Relaxed crystal structures

Ba2N (R-3m), relaxed in PBEsol:
{"group": "R-3m", "cell": {"a": 3.926, "c": 22.449}, "sites": [["Ba", "6c", 0, 0, 0.2675], ["N", "3a", 0, 0, 0]]}

Sr2N (P-3m1), relaxed in PBEsol:
{"group": "P-3m1", "cell": {"a": 3.788, "c": 6.912}, "sites": [["Sr", "2d", "1/3", "2/3", 0.1969], ["N", "1a", 0, 0, 0]]}

NaSr2N (P-3m1), relaxed in PBEsol:
{"group": "P-3m1", "cell": {"a": 3.79, "c": 9.897}, "sites": [["Sr", "2d", "1/3", "2/3", 0.1374], ["N", "1a", 0, 0, 0], ["Na", "1b", 0, 0, 0.5]]}

Sr2N (P-3m1), relaxed in r2SCAN:
{"group": "P-3m1", "cell": {"a": 3.833, "c": 7.036}, "sites": [["Sr", "2d", "1/3", "2/3", 0.1938], ["N", "1a", 0, 0, 0]]}

Sr2N (R-3m), relaxed in PBEsol:
{"group": "R-3m", "cell": {"a": 3.781, "c": 21.011}, "sites": [["Sr", "6c", 0, 0, 0.3982], ["N", "3a", 0, 0, 0]]}

Sr2YN2 (P-3m1), relaxed in PBEsol:
{"group": "P-3m1", "cell": {"a": 3.594, "c": 9.717}, "sites": [["Y", "1a", 0, 0, 0], ["N", "2d", "1/3", "2/3", 0.1409], ["Sr", "2d", "1/3", "2/3", 0.7141]]}

Sr2LaN2 (P-3m1), relaxed in r2SCAN:
{"group": "P-3m1", "cell": {"a": 3.794, "c": 10.065}, "sites": [["La", "1a", 0, 0, 0], ["N", "2d", "1/3", "2/3", 0.1502], ["Sr", "2d", "1/3", "2/3", 0.7128]]}
